Relaxed structures: LiYAgP2

In LiYAgP2, every Ag atom was replaced by Zn, In or Au. Each began in the structure of LiYAgP2, and the atoms and the lattice relaxed within its symmetry.

LiYAgP2 (Pmmm), relaxed in PBEsol (ABINIT):
{"group": "Pmmm", "cell": {"a": 3.848, "b": 3.913, "c": 5.545}, "sites": [["Ag", "1a", 0, 0, 0], ["Li", "1f", 0.5, 0.5, 0], ["P", "2r", 0, 0.5, 0.3007], ["Y", "1d", 0.5, 0, 0.5]]}

LiYInP2 (Pmmm), held on the lattice of LiYAgP2, relaxed in PBEsol (ABINIT):
{"group": "Pmmm", "cell": {"a": 3.847, "b": 3.913, "c": 5.546}, "sites": [["In", "1a", 0, 0, 0], ["Li", "1f", 0.5, 0.5, 0], ["P", "2r", 0, 0.5, 0.3034], ["Y", "1d", 0.5, 0, 0.5]]}
